Relaxed structures: Fm-3m SrTe(100) on P63/mmc MoTe2(0001)

6 cells of SrTe(100) on 12 of MoTe2(0001), with [01-3] along [11-20]; the film is strained by +2.2% and −4.5% in the plane and +0.6% along its normal. The learned potential PET-MAD placed the film on the substrate, for up to three pairs of terminations. DFT then relaxed up to 6 Å on each side of the interface, with the rest of the substrate held and the rest of the film rigid, and the same atoms of each slab alone.

The interface (48 Mo, 36 Sr and 132 Te atoms), relaxed in r2SCAN+rVV10:
216
Lattice="-10.6375 0 0 3.5458 -12.2831 0 0 0 60.48" pbc="T T F"
Te -5.324 -11.259 7.63
Te -1.778 -11.259 7.63
Te 1.768 -11.259 7.63
Te -7.097 -8.189 7.63
Te -3.551 -8.189 7.63
Te -0.005 -8.189 7.63
Te -8.87 -5.118 7.63
Te -5.324 -5.118 7.63
Te -1.778 -5.118 7.63
Te -7.097 -2.047 7.63
Te -3.551 -2.047 7.63
Te -0.005 -2.047 7.63
Mo -7.099 -10.235 9.42
Mo -3.553 -10.235 9.42
Mo -0.007 -10.235 9.42
Mo -5.326 -7.164 9.42
Mo -1.78 -7.164 9.42
Mo 1.766 -7.164 9.42
Mo -7.099 -4.094 9.42
Mo -3.553 -4.094 9.42
Mo -0.007 -4.094 9.42
Mo -8.871 -1.023 9.42
Mo -5.326 -1.023 9.42
Mo -1.78 -1.023 9.42
Te -5.325 -11.26 11.213
Te -1.779 -11.26 11.213
Te 1.767 -11.26 11.213
Te -7.098 -8.189 11.213
Te -3.552 -8.189 11.213
Te -0.006 -8.189 11.213
Te -8.87 -5.118 11.213
Te -5.325 -5.118 11.213
Te -1.779 -5.118 11.213
Te -7.098 -2.047 11.213
Te -3.552 -2.047 11.213
Te -0.006 -2.047 11.213
Te -7.092 -10.236 14.691
Te -3.546 -10.236 14.691
Te 0 -10.236 14.691
Te -5.319 -7.165 14.691
Te -1.773 -7.165 14.691
Te 1.773 -7.165 14.691
Te -7.092 -4.094 14.691
Te -3.546 -4.094 14.691
Te 0 -4.094 14.691
Te -8.865 -1.024 14.691
Te -5.319 -1.024 14.691
Te -1.773 -1.024 14.691
Mo -5.319 -11.259 16.487
Mo -1.773 -11.259 16.487
Mo 1.773 -11.259 16.487
Mo -7.092 -8.189 16.487
Mo -3.546 -8.189 16.487
Mo 0 -8.189 16.487
Mo -8.865 -5.118 16.487
Mo -5.319 -5.118 16.487
Mo -1.773 -5.118 16.487
Mo -7.092 -2.047 16.487
Mo -3.546 -2.047 16.487
Mo 0 -2.047 16.487
Te -7.092 -10.236 18.282
Te -3.546 -10.236 18.282
Te 0 -10.236 18.282
Te -5.319 -7.165 18.282
Te -1.773 -7.165 18.282
Te 1.773 -7.165 18.282
Te -7.092 -4.094 18.282
Te -3.546 -4.094 18.282
Te 0 -4.094 18.282
Te -8.865 -1.024 18.282
Te -5.319 -1.024 18.282
Te -1.773 -1.024 18.282
Te -5.319 -11.259 21.811
Te -1.773 -11.259 21.811
Te 1.773 -11.259 21.811
Te -7.092 -8.189 21.811
Te -3.546 -8.189 21.811
Te 0 -8.189 21.811
Te -8.865 -5.118 21.811
Te -5.319 -5.118 21.811
Te -1.773 -5.118 21.811
Te -7.092 -2.047 21.811
Te -3.546 -2.047 21.811
Te 0 -2.047 21.811
Mo -7.092 -10.236 23.606
Mo -3.546 -10.236 23.606
Mo 0 -10.236 23.606
Mo -5.319 -7.165 23.606
Mo -1.773 -7.165 23.606
Mo 1.773 -7.165 23.606
Mo -7.092 -4.094 23.606
Mo -3.546 -4.094 23.606
Mo 0 -4.094 23.606
Mo -8.865 -1.024 23.606
Mo -5.319 -1.024 23.606
Mo -1.773 -1.024 23.606
Te -5.319 -11.259 25.402
Te -1.773 -11.259 25.402
Te 1.773 -11.259 25.402
Te -7.092 -8.189 25.402
Te -3.546 -8.189 25.402
Te 0 -8.189 25.402
Te -8.865 -5.118 25.402
Te -5.319 -5.118 25.402
Te -1.773 -5.118 25.402
Te -7.092 -2.047 25.402
Te -3.546 -2.047 25.402
Te 0 -2.047 25.402
Te -7.076 -10.234 28.858
Te -3.537 -10.234 28.902
Te -0.021 -10.215 28.889
Te -5.305 -7.166 28.871
Te -1.762 -7.162 28.907
Te 1.763 -7.153 28.896
Te -7.085 -4.092 28.892
Te -3.528 -4.102 28.869
Te 0.011 -4.095 28.905
Te -8.857 -1.023 28.9
Te -5.323 -1.012 28.886
Te -1.753 -1.029 28.855
Mo 1.77 -11.253 30.626
Mo -3.532 -2.046 30.643
Mo -5.316 -11.253 30.686
Mo -1.77 -11.261 30.704
Mo -7.087 -8.187 30.652
Mo -3.546 -8.182 30.685
Mo 0.008 -8.183 30.712
Mo -8.851 -5.112 30.699
Mo -5.297 -5.122 30.666
Mo -1.771 -5.113 30.691
Mo -7.082 -2.047 30.688
Mo 0.004 -2.043 30.69
Te -7.115 -10.235 32.428
Te -1.779 -0.996 32.43
Te -3.547 -10.223 32.491
Te 0.022 -10.25 32.483
Te -5.334 -7.167 32.466
Te -1.777 -7.16 32.49
Te 1.806 -7.162 32.488
Te -7.052 -4.1 32.467
Te -3.545 -4.069 32.467
Te 0.001 -4.092 32.493
Te -8.862 -1.016 32.489
Te -5.29 -1.048 32.468
Te -2.315 -12.026 36.095
Te -6.425 -9.979 36.119
Te 0.051 -7.947 36.08
Sr -7.342 -6.916 36.149
Te -4.081 -5.891 36.066
Te -8.246 -3.845 36.098
Te -1.727 -1.814 36.119
Sr 0.934 -11.012 36.158
Sr -3.195 -8.964 36.155
Sr -0.831 -4.872 36.159
Sr -4.975 -2.82 36.15
Sr -9.106 -0.775 36.188
Sr -2.311 -12.032 39.449
Te 0.942 -11.013 39.449
Sr 0.054 -7.943 39.443
Te -7.335 -6.914 39.445
Sr -4.086 -5.892 39.439
Te -4.979 -2.823 39.444
Sr -6.442 -9.983 39.461
Te -3.194 -8.96 39.452
Te -0.838 -4.876 39.454
Sr -8.229 -3.847 39.453
Sr -1.725 -1.805 39.46
Te -9.11 -0.774 39.467
Te -2.314 -12.034 42.794
Sr 0.936 -11.011 42.794
Te -6.451 -9.987 42.794
Sr -3.2 -8.964 42.794
Te 0.05 -7.94 42.794
Sr -7.337 -6.916 42.794
Te -4.087 -5.893 42.794
Sr -0.836 -4.869 42.794
Te -8.224 -3.846 42.794
Sr -4.973 -2.822 42.794
Te -1.723 -1.798 42.794
Sr -9.11 -0.775 42.794
Sr -2.314 -12.034 46.154
Te 0.936 -11.011 46.154
Sr -6.451 -9.987 46.154
Te -3.2 -8.964 46.154
Sr 0.05 -7.94 46.154
Te -7.337 -6.916 46.154
Sr -4.087 -5.893 46.154
Te -0.836 -4.869 46.154
Sr -8.224 -3.846 46.154
Te -4.973 -2.822 46.154
Sr -1.723 -1.798 46.154
Te -9.11 -0.775 46.154
Te -2.315 -12.03 49.467
Sr 0.943 -11.008 49.514
Te -6.452 -9.983 49.467
Sr -3.194 -8.96 49.514
Te 0.049 -7.936 49.467
Sr -7.331 -6.913 49.514
Te -4.088 -5.888 49.467
Sr -0.83 -4.866 49.514
Te -8.225 -3.841 49.467
Sr -4.967 -2.819 49.514
Te -1.724 -1.794 49.467
Sr -9.104 -0.772 49.514
Sr -2.314 -12.033 52.733
Sr -6.451 -9.986 52.733
Sr 0.05 -7.939 52.733
Sr -4.087 -5.891 52.733
Sr -8.223 -3.844 52.733
Sr -1.723 -1.797 52.733
Te 0.934 -11.007 52.871
Te -3.203 -8.96 52.871
Te -7.339 -6.913 52.871
Te -0.839 -4.866 52.871
Te -4.976 -2.819 52.871
Te -9.112 -0.772 52.871

The strained slab of Fm-3m SrTe(100) alone (36 Sr and 36 Te atoms), relaxed in r2SCAN+rVV10:
72
Lattice="-10.6375 0 0 3.5458 -12.2831 0 0 0 30.24" pbc="T T F"
Te -2.318 -12.034 6.724
Te -6.455 -9.987 6.724
Te 0.046 -7.94 6.724
Te -4.091 -5.893 6.724
Te -8.227 -3.846 6.724
Te -1.727 -1.798 6.724
Sr 0.935 -11.013 6.862
Sr -3.202 -8.966 6.862
Sr -7.339 -6.918 6.862
Sr -0.838 -4.871 6.862
Sr -4.975 -2.824 6.862
Sr -9.112 -0.777 6.862
Sr -2.315 -12.036 10.08
Te 0.934 -11.01 10.126
Sr -6.451 -9.989 10.08
Te -3.203 -8.963 10.126
Sr 0.049 -7.942 10.08
Te -7.339 -6.915 10.126
Sr -4.088 -5.894 10.08
Te -0.839 -4.868 10.126
Sr -8.224 -3.847 10.08
Te -4.975 -2.821 10.126
Sr -1.724 -1.8 10.08
Te -9.112 -0.774 10.126
Te -2.315 -12.037 13.44
Sr 0.935 -11.014 13.44
Te -6.452 -9.99 13.44
Sr -3.202 -8.966 13.44
Te 0.049 -7.943 13.44
Sr -7.338 -6.919 13.44
Te -4.088 -5.896 13.44
Sr -0.838 -4.872 13.44
Te -8.225 -3.848 13.44
Sr -4.974 -2.825 13.44
Te -1.724 -1.801 13.44
Sr -9.111 -0.778 13.44
Sr -2.315 -12.037 16.799
Te 0.935 -11.014 16.799
Sr -6.452 -9.99 16.799
Te -3.202 -8.966 16.799
Sr 0.049 -7.943 16.799
Te -7.338 -6.919 16.799
Sr -4.088 -5.896 16.799
Te -0.838 -4.872 16.799
Sr -8.225 -3.848 16.799
Te -4.974 -2.825 16.799
Sr -1.724 -1.801 16.799
Te -9.111 -0.778 16.799
Te -2.316 -12.033 20.113
Te -6.453 -9.986 20.113
Te 0.048 -7.938 20.113
Te -4.089 -5.891 20.113
Te -8.226 -3.844 20.113
Te -1.725 -1.797 20.113
Sr 0.942 -11.01 20.159
Sr -3.195 -8.963 20.159
Sr -7.332 -6.916 20.159
Sr -0.831 -4.869 20.159
Sr -4.968 -2.821 20.159
Sr -9.105 -0.774 20.159
Sr -2.315 -12.036 23.378
Sr -6.452 -9.988 23.378
Sr 0.049 -7.941 23.378
Sr -4.088 -5.894 23.378
Sr -8.225 -3.847 23.378
Sr -1.724 -1.8 23.378
Te 0.933 -11.01 23.516
Te -3.204 -8.963 23.516
Te -7.341 -6.916 23.516
Te -0.84 -4.869 23.516
Te -4.977 -2.821 23.516
Te -9.114 -0.774 23.516
